Relaxed surfaces of Sr2Pt7Al12 (P-6)

Miller indices refer to the conventional cell with roughly a = 10.1 Å, c = 4.2 Å. A slab's termination, or an adsorbate's site, needn't be the most stable one. Unless it was free, the lattice is the bulk crystal's, which may come from another functional.

A (21-31) slab (48 Al, 28 Pt and 8 Sr atoms), relaxed in RPBE with the first 38 atoms held:
84
Lattice="11.0055 0 0 1.4487 13.1363 0 0 0 25.2421" pbc="T T F"
Al 8.867 0.447 10.793
Pt 7.327 2.544 10.928
Al 10.753 7.535 10.938
Sr 7.762 5.792 11.014
Al 8.365 9.205 11.02
Al 3.947 12.905 11.007
Al 6.019 10.885 11.117
Al 3.667 9.394 11.31
Sr 11.643 10.653 11.449
Al 4.42 6.582 11.478
Pt 8.366 11.847 11.508
Al 5.45 0.913 11.571
Al 5.156 3.794 11.61
Pt 0.216 0.829 11.831
Al 9.691 3.036 11.85
Al 2.074 5.006 11.77
Pt 3.07 2.379 11.885
Pt 2.078 7.597 12.315
Al 10.49 5.593 12.927
Pt 9.264 7.878 13.048
Pt 4.264 11.297 12.985
Al 7.245 3.343 13.406
Pt 5.706 5.44 13.541
Al 0.876 2.665 13.621
Sr 6.141 8.688 13.627
Al 9.132 10.431 13.552
Al 6.743 12.101 13.633
Al 2.949 0.645 13.73
Al 2.045 12.29 13.923
Sr 8.573 0.413 14.063
Pt 5.296 1.606 14.122
Al 2.798 9.478 14.092
Al 3.828 3.809 14.184
Al 3.534 6.69 14.224
Pt 9.6 3.725 14.444
Al 11.458 7.902 14.383
Pt 1.449 5.275 14.498
Al 8.07 5.932 14.463
Al 4.188 12.86 7.873
Pt 1.589 1.976 8.036
Sr 9.399 2.976 8.018
Pt 7.591 5.702 7.956
Al 11.683 10.756 8.234
Al 1.494 4.531 8.409
Al 7.635 8.219 8.414
Pt 10.357 12.922 8.397
Al 9.99 6.447 8.458
Al 5.427 10.321 8.499
Al 6.705 1.014 8.831
Al 5.36 6.371 8.781
Sr 2.263 7.779 8.786
Al 6.149 3.72 8.854
Pt 9.965 9.004 8.94
Al 8.545 11.243 8.954
Al 0.276 0.125 9.169
Al 3.827 2.049 9.222
Pt 3.034 10.994 9.193
Pt 6.185 12.701 9.371
Pt 3.783 4.662 9.662
Pt 5.788 8.43 10.187
Al 1.066 2.679 10.357
Pt 10.859 4.954 10.435
Pt 11.462 10.483 14.695
Al 8.932 8.538 15.52
Pt 1.289 1.05 15.682
Pt 7.681 10.805 15.732
Al 6.019 0.225 16.201
Al 5.561 6.275 16.156
Pt 4.012 8.35 16.17
Al 3.716 1.916 16.315
Al 10.042 2.031 16.431
Al 1.387 3.531 16.441
Al 10.332 5.48 16.381
Pt 3.711 4.529 16.52
Sr 4.564 11.583 16.514
Al 12.214 12.35 16.649
Al 2.122 6.628 16.73
Sr 6.893 3.372 16.831
Pt 7.985 6.655 16.82
Al 1.845 9.593 16.824
Al 9.984 10.773 16.832
Pt 10.943 7.98 16.871
Al 6.493 8.81 16.882
Pt 8.422 0.203 17.08

A (21-31) slab (48 Al, 28 Pt and 8 Sr atoms), relaxed in RPBE with the first 42 atoms held:
84
Lattice="11.0055 0 0 1.4487 13.1363 0 0 0 25.2421" pbc="T T F"
Al 4.188 12.86 6.623
Pt 7.591 5.702 6.706
Pt 1.589 1.976 6.786
Sr 9.399 2.976 6.768
Al 11.683 10.756 6.984
Pt 10.357 12.922 7.147
Al 1.494 4.531 7.159
Al 9.99 6.447 7.208
Al 7.635 8.219 7.164
Al 5.427 10.321 7.249
Al 5.36 6.371 7.531
Sr 2.263 7.779 7.536
Al 6.705 1.014 7.581
Al 6.149 3.72 7.604
Pt 9.965 9.004 7.69
Al 8.545 11.243 7.704
Al 0.276 0.125 7.919
Pt 3.034 10.994 7.943
Al 3.827 2.049 7.972
Pt 6.185 12.701 8.121
Pt 3.783 4.662 8.412
Pt 5.788 8.43 8.937
Al 1.066 2.679 9.107
Pt 10.859 4.954 9.185
Al 8.867 0.447 9.543
Pt 7.327 2.544 9.678
Al 10.753 7.535 9.688
Sr 7.762 5.792 9.764
Al 8.365 9.205 9.77
Al 3.947 12.905 9.757
Al 6.019 10.885 9.867
Al 3.667 9.394 10.06
Al 4.42 6.582 10.228
Sr 11.643 10.653 10.199
Al 5.45 0.913 10.321
Pt 8.366 11.847 10.258
Al 5.156 3.794 10.36
Al 2.074 5.006 10.52
Pt 0.216 0.829 10.581
Pt 3.07 2.379 10.635
Al 9.691 3.036 10.6
Pt 2.078 7.597 11.065
Al 10.484 5.627 11.635
Pt 9.313 7.933 11.824
Pt 4.285 11.308 11.76
Al 7.194 3.356 12.164
Pt 5.649 5.427 12.303
Sr 6.141 8.66 12.292
Al 9.098 10.496 12.306
Al 6.721 12.095 12.44
Al 0.779 2.539 12.522
Al 2.996 0.633 12.55
Al 2.108 12.333 12.725
Sr 8.584 0.49 12.782
Al 3.724 3.719 12.759
Pt 5.361 1.567 12.877
Al 2.85 9.492 12.872
Al 3.517 6.628 13.013
Pt 9.525 3.784 13.096
Pt 1.429 5.12 13.122
Al 8.057 5.976 13.134
Al 11.526 7.826 13.149
Pt 11.46 10.496 13.545
Al 9.026 8.61 14.3
Pt 1.355 1.03 14.526
Pt 7.551 10.757 14.46
Al 5.649 6.288 14.871
Pt 4.025 8.3 14.928
Al 6.081 0.193 15.008
Al 3.811 1.897 15.063
Al 10.15 2.227 15.128
Pt 3.826 4.525 15.075
Al 10.352 5.252 15.128
Al 1.541 3.526 15.265
Al 9.781 11.194 15.341
Sr 4.544 11.526 15.349
Al 12.192 12.398 15.391
Al 2.187 6.48 15.482
Pt 8.084 6.642 15.517
Al 1.792 9.404 15.508
Sr 6.941 3.409 15.604
Pt 10.97 7.678 15.605
Al 6.518 8.741 15.609
Pt 8.502 0.472 15.882

A (21-31) slab (48 Al, 28 Pt and 8 Sr atoms), relaxed in RPBE with the first 42 atoms held:
84
Lattice="11.0055 0 0 1.4487 13.1363 0 0 0 25.2421" pbc="T T F"
Pt 8.422 0.203 6.912
Pt 10.943 7.98 7.121
Al 6.493 8.81 7.11
Sr 6.893 3.372 7.161
Pt 7.985 6.655 7.172
Al 1.845 9.593 7.168
Al 9.984 10.773 7.16
Al 2.122 6.628 7.262
Al 12.214 12.35 7.343
Pt 3.711 4.529 7.472
Sr 4.564 11.583 7.478
Al 10.042 2.031 7.561
Al 1.387 3.531 7.551
Al 10.332 5.48 7.611
Al 3.716 1.916 7.677
Al 6.019 0.225 7.791
Al 5.561 6.275 7.836
Pt 4.012 8.35 7.822
Pt 1.289 1.05 8.31
Pt 7.681 10.805 8.26
Al 8.932 8.538 8.472
Pt 11.462 10.483 9.297
Pt 9.6 3.725 9.548
Pt 1.449 5.275 9.494
Al 8.07 5.932 9.529
Al 11.458 7.902 9.609
Al 3.828 3.809 9.808
Al 3.534 6.69 9.768
Sr 8.573 0.413 9.929
Pt 5.296 1.606 9.871
Al 2.798 9.478 9.9
Al 2.045 12.29 10.069
Al 2.949 0.645 10.262
Al 0.876 2.665 10.371
Sr 6.141 8.688 10.365
Al 9.132 10.431 10.44
Al 6.743 12.101 10.359
Pt 5.706 5.44 10.451
Al 7.245 3.343 10.586
Pt 9.264 7.878 10.944
Pt 4.264 11.297 11.007
Al 10.49 5.593 11.065
Pt 2.136 7.668 11.721
Pt 3.048 2.419 12.082
Al 9.675 3.017 12.146
Pt 0.185 0.777 12.204
Al 2.067 5.073 12.314
Al 5.559 0.966 12.395
Al 5.158 3.822 12.387
Pt 8.394 11.844 12.384
Al 4.421 6.641 12.541
Sr 11.599 10.661 12.52
Al 3.634 9.501 12.779
Al 6.078 10.904 12.789
Sr 7.76 5.864 12.97
Al 10.812 7.512 13.046
Al 8.336 9.204 12.962
Al 3.888 12.798 13.038
Pt 7.355 2.629 13.093
Al 8.765 0.476 13.203
Pt 10.826 4.936 13.549
Al 1.05 2.67 13.609
Pt 5.788 8.477 13.824
Pt 3.785 4.699 14.34
Pt 6.205 12.732 14.555
Al 3.828 2.065 14.71
Al 0.205 0.176 14.849
Pt 2.848 11.025 14.892
Al 8.572 11.308 14.94
Pt 9.92 8.997 15.024
Al 6.649 1.109 15.207
Al 6.137 3.775 15.158
Al 5.359 6.415 15.225
Sr 2.243 7.829 15.271
Al 5.271 10.405 15.363
Al 1.485 4.56 15.548
Al 10.003 6.449 15.532
Al 7.626 8.204 15.564
Pt 10.291 13.026 15.632
Al 11.496 10.802 15.8
Pt 1.596 2.004 15.928
Sr 9.394 3.032 16.015
Pt 7.592 5.73 16.06
Al 4.191 12.88 16.051

A (21-31) slab with C added as an adsorbate (48 Al, 1 C, 28 Pt and 8 Sr atoms), relaxed in RPBE with the first 42 atoms held:
85
Lattice="11.0055 0 0 1.4487 13.1363 0 0 0 25.2421" pbc="T T F"
Al 4.188 12.86 6.623
Pt 7.591 5.702 6.706
Pt 1.589 1.976 6.786
Sr 9.399 2.976 6.768
Al 11.683 10.756 6.984
Pt 10.357 12.922 7.147
Al 1.494 4.531 7.159
Al 9.99 6.447 7.208
Al 7.635 8.219 7.164
Al 5.427 10.321 7.249
Al 5.36 6.371 7.531
Sr 2.263 7.779 7.536
Al 6.705 1.014 7.581
Al 6.149 3.72 7.604
Pt 9.965 9.004 7.69
Al 8.545 11.243 7.704
Al 0.276 0.125 7.919
Pt 3.034 10.994 7.943
Al 3.827 2.049 7.972
Pt 6.185 12.701 8.121
Pt 3.783 4.662 8.412
Pt 5.788 8.43 8.937
Al 1.066 2.679 9.107
Pt 10.859 4.954 9.185
Al 8.867 0.447 9.543
Pt 7.327 2.544 9.678
Al 10.753 7.535 9.688
Sr 7.762 5.792 9.764
Al 8.365 9.205 9.77
Al 3.947 12.905 9.757
Al 6.019 10.885 9.867
Al 3.667 9.394 10.06
Al 4.42 6.582 10.228
Sr 11.643 10.653 10.199
Al 5.45 0.913 10.321
Pt 8.366 11.847 10.258
Al 5.156 3.794 10.36
Al 2.074 5.006 10.52
Pt 0.216 0.829 10.581
Pt 3.07 2.379 10.635
Al 9.691 3.036 10.6
Pt 2.078 7.597 11.065
Al 10.456 5.59 11.639
Pt 9.271 7.886 11.802
Pt 4.31 11.306 11.76
Al 7.27 3.371 12.193
Pt 5.651 5.416 12.297
Sr 6.137 8.659 12.304
Al 9.113 10.476 12.28
Al 3.009 0.635 12.534
Al 0.809 2.523 12.462
Al 6.746 12.099 12.468
Al 2.109 12.312 12.681
Sr 8.589 0.457 12.789
Pt 5.334 1.657 12.831
Al 3.708 3.772 12.785
Al 2.846 9.492 12.854
Al 3.512 6.644 12.998
Pt 1.417 5.175 13.107
Al 11.481 7.815 13.118
Pt 9.627 3.79 13.193
Al 8.043 5.938 13.182
Pt 11.487 10.458 13.404
Al 8.909 8.557 14.228
Pt 1.293 0.95 14.474
Pt 7.769 10.873 14.513
Al 6.002 0.314 14.926
Al 5.474 6.217 14.931
Pt 3.978 8.347 14.911
Al 3.657 1.982 15.068
Al 1.143 3.487 15.093
Pt 3.552 4.539 15.138
Al 10.08 5.54 15.317
Sr 4.582 11.596 15.325
Al 2.053 6.613 15.433
Al 12.202 12.213 15.367
Pt 7.826 6.756 15.541
Al 10.076 1.715 15.567
Sr 7.272 3.41 15.641
Pt 10.901 7.949 15.606
Al 6.44 8.9 15.551
Al 1.832 9.541 15.589
C 10.192 3.641 15.693
Al 10.056 10.538 15.705
Pt 9.794 13.082 15.784

A (21-31) slab with C added as an adsorbate (48 Al, 1 C, 28 Pt and 8 Sr atoms), relaxed in RPBE with the first 42 atoms held:
85
Lattice="11.0055 0 0 1.4487 13.1363 0 0 0 25.2421" pbc="T T F"
Pt 8.422 0.203 6.912
Pt 10.943 7.98 7.121
Al 6.493 8.81 7.11
Sr 6.893 3.372 7.161
Pt 7.985 6.655 7.172
Al 1.845 9.593 7.168
Al 9.984 10.773 7.16
Al 2.122 6.628 7.262
Al 12.214 12.35 7.343
Pt 3.711 4.529 7.472
Sr 4.564 11.583 7.478
Al 10.042 2.031 7.561
Al 1.387 3.531 7.551
Al 10.332 5.48 7.611
Al 3.716 1.916 7.677
Al 6.019 0.225 7.791
Al 5.561 6.275 7.836
Pt 4.012 8.35 7.822
Pt 1.289 1.05 8.31
Pt 7.681 10.805 8.26
Al 8.932 8.538 8.472
Pt 11.462 10.483 9.297
Pt 9.6 3.725 9.548
Pt 1.449 5.275 9.494
Al 8.07 5.932 9.529
Al 11.458 7.902 9.609
Al 3.828 3.809 9.808
Al 3.534 6.69 9.768
Sr 8.573 0.413 9.929
Pt 5.296 1.606 9.871
Al 2.798 9.478 9.9
Al 2.045 12.29 10.069
Al 2.949 0.645 10.262
Al 0.876 2.665 10.371
Sr 6.141 8.688 10.365
Al 9.132 10.431 10.44
Al 6.743 12.101 10.359
Pt 5.706 5.44 10.451
Al 7.245 3.343 10.586
Pt 9.264 7.878 10.944
Pt 4.264 11.297 11.007
Al 10.49 5.593 11.065
Pt 2.129 7.63 11.713
Pt 3.047 2.405 12.096
Pt 0.124 0.766 12.212
Al 9.652 3.024 12.165
Al 2.095 5.047 12.312
Al 5.484 0.931 12.43
Al 5.143 3.812 12.385
Pt 8.374 11.843 12.388
Al 4.45 6.63 12.54
Sr 11.604 10.633 12.494
Al 3.667 9.438 12.716
Al 6.06 10.893 12.825
Sr 7.76 5.863 12.984
Al 8.329 9.193 12.965
Al 3.909 12.895 12.996
Pt 7.313 2.597 13.089
Al 10.843 7.52 13.073
Al 8.732 0.456 13.222
Al 1.031 2.643 13.598
Pt 10.856 4.933 13.555
Pt 5.883 8.457 13.584
Pt 3.867 4.791 14.378
Al 3.812 2.097 14.72
Pt 2.901 11.083 14.723
Pt 6.13 12.646 14.656
Al 0.172 0.184 14.86
Pt 9.866 9.008 15.037
Al 8.502 11.277 14.972
Al 6.143 3.783 15.138
Al 6.602 1.052 15.185
Sr 2.427 7.885 15.331
Al 5.42 6.513 15.408
Al 1.56 4.572 15.492
Al 10.018 6.476 15.52
Al 5.171 10.206 15.456
Pt 10.256 12.974 15.636
Al 7.551 8.229 15.749
Al 11.541 10.784 15.715
Pt 1.573 2.036 15.935
Sr 9.398 2.994 15.955
Pt 7.69 5.624 16.039
C 5.561 8.376 16.062
Al 4.11 12.899 16.068

A (21-31) slab with C added as an adsorbate (48 Al, 1 C, 28 Pt and 8 Sr atoms), relaxed in RPBE with the first 42 atoms held:
85
Lattice="11.0055 0 0 1.4487 13.1363 0 0 0 25.2421" pbc="T T F"
Pt 8.422 0.203 6.912
Pt 10.943 7.98 7.121
Al 6.493 8.81 7.11
Sr 6.893 3.372 7.161
Pt 7.985 6.655 7.172
Al 1.845 9.593 7.168
Al 9.984 10.773 7.16
Al 2.122 6.628 7.262
Al 12.214 12.35 7.343
Pt 3.711 4.529 7.472
Sr 4.564 11.583 7.478
Al 10.042 2.031 7.561
Al 1.387 3.531 7.551
Al 10.332 5.48 7.611
Al 3.716 1.916 7.677
Al 6.019 0.225 7.791
Al 5.561 6.275 7.836
Pt 4.012 8.35 7.822
Pt 1.289 1.05 8.31
Pt 7.681 10.805 8.26
Al 8.932 8.538 8.472
Pt 11.462 10.483 9.297
Pt 9.6 3.725 9.548
Pt 1.449 5.275 9.494
Al 8.07 5.932 9.529
Al 11.458 7.902 9.609
Al 3.828 3.809 9.808
Al 3.534 6.69 9.768
Sr 8.573 0.413 9.929
Pt 5.296 1.606 9.871
Al 2.798 9.478 9.9
Al 2.045 12.29 10.069
Al 2.949 0.645 10.262
Al 0.876 2.665 10.371
Sr 6.141 8.688 10.365
Al 9.132 10.431 10.44
Al 6.743 12.101 10.359
Pt 5.706 5.44 10.451
Al 7.245 3.343 10.586
Pt 9.264 7.878 10.944
Pt 4.264 11.297 11.007
Al 10.49 5.593 11.065
Pt 2.086 7.625 11.724
Pt 3.07 2.398 12.093
Pt 0.203 0.807 12.216
Al 9.731 3.087 12.179
Al 2.074 5.001 12.25
Al 5.591 0.977 12.396
Al 5.193 3.795 12.358
Pt 8.399 11.864 12.386
Al 4.407 6.617 12.502
Sr 11.609 10.666 12.511
Al 3.606 9.462 12.772
Al 6.056 10.922 12.781
Al 8.291 9.228 12.935
Sr 7.777 5.872 13.003
Al 3.896 12.8 13.03
Pt 7.403 2.658 13.107
Al 10.719 7.551 13.054
Al 8.795 0.5 13.208
Al 1.093 2.673 13.646
Pt 10.923 5.003 13.606
Pt 5.785 8.477 13.733
Pt 3.846 4.664 14.297
Pt 6.237 12.729 14.549
Al 3.851 2.038 14.733
Al 0.224 0.106 14.812
Pt 2.868 10.937 14.887
Pt 9.834 9.129 14.987
Al 8.539 11.388 14.977
Al 6.161 3.797 15.148
Al 6.683 1.133 15.198
Al 5.274 6.469 15.174
Sr 2.057 7.661 15.276
Al 5.327 10.353 15.381
Al 7.521 8.353 15.602
Pt 10.322 13.07 15.644
Al 1.763 4.336 15.714
Al 9.807 6.706 15.686
C 11.284 5.526 15.833
Al 11.503 10.824 15.783
Pt 1.639 1.83 15.954
Sr 9.531 3.224 16.016
Al 4.226 12.754 16.047
Pt 7.443 5.831 16.115

A (21-31) slab (48 Al, 28 Pt and 8 Sr atoms), relaxed in RPBE with the first 42 atoms held:
84
Lattice="11.0055 0 0 1.4487 13.1363 0 0 0 25.2421" pbc="T T F"
Al 4.188 12.86 6.623
Pt 7.591 5.702 6.706
Pt 1.589 1.976 6.786
Sr 9.399 2.976 6.768
Al 11.683 10.756 6.984
Pt 10.357 12.922 7.147
Al 1.494 4.531 7.159
Al 9.99 6.447 7.208
Al 7.635 8.219 7.164
Al 5.427 10.321 7.249
Al 5.36 6.371 7.531
Sr 2.263 7.779 7.536
Al 6.705 1.014 7.581
Al 6.149 3.72 7.604
Pt 9.965 9.004 7.69
Al 8.545 11.243 7.704
Al 0.276 0.125 7.919
Pt 3.034 10.994 7.943
Al 3.827 2.049 7.972
Pt 6.185 12.701 8.121
Pt 3.783 4.662 8.412
Pt 5.788 8.43 8.937
Al 1.066 2.679 9.107
Pt 10.859 4.954 9.185
Al 8.867 0.447 9.543
Pt 7.327 2.544 9.678
Al 10.753 7.535 9.688
Sr 7.762 5.792 9.764
Al 8.365 9.205 9.77
Al 3.947 12.905 9.757
Al 6.019 10.885 9.867
Al 3.667 9.394 10.06
Al 4.42 6.582 10.228
Sr 11.643 10.653 10.199
Al 5.45 0.913 10.321
Pt 8.366 11.847 10.258
Al 5.156 3.794 10.36
Al 2.074 5.006 10.52
Pt 0.216 0.829 10.581
Pt 3.07 2.379 10.635
Al 9.691 3.036 10.6
Pt 2.078 7.597 11.065
Al 10.458 5.598 11.644
Pt 9.29 7.901 11.806
Pt 4.292 11.313 11.765
Al 7.225 3.357 12.172
Pt 5.647 5.426 12.302
Sr 6.138 8.671 12.301
Al 9.111 10.474 12.284
Al 3 0.64 12.55
Al 0.776 2.543 12.508
Al 6.734 12.091 12.459
Al 2.115 12.358 12.71
Sr 8.553 0.429 12.761
Pt 5.341 1.613 12.839
Al 3.707 3.752 12.764
Al 2.864 9.491 12.878
Al 3.503 6.63 13.026
Pt 1.406 5.14 13.118
Al 8.037 5.953 13.145
Al 11.508 7.825 13.133
Pt 9.542 3.767 13.187
Pt 11.501 10.488 13.402
Al 8.945 8.559 14.238
Pt 1.34 1.049 14.528
Pt 7.715 10.82 14.501
Al 5.606 6.299 14.884
Pt 4.001 8.315 14.94
Al 6.037 0.249 14.953
Al 3.763 1.97 15.06
Al 10.05 2.029 15.137
Pt 3.727 4.59 15.087
Al 10.345 5.45 15.112
Al 1.414 3.556 15.244
Sr 4.587 11.558 15.309
Al 12.216 12.344 15.385
Al 2.064 6.562 15.479
Pt 8.014 6.66 15.528
Sr 6.918 3.386 15.566
Pt 10.919 7.955 15.608
Al 6.501 8.818 15.592
Al 1.823 9.552 15.554
Al 10.037 10.722 15.587
Pt 8.438 0.177 15.791
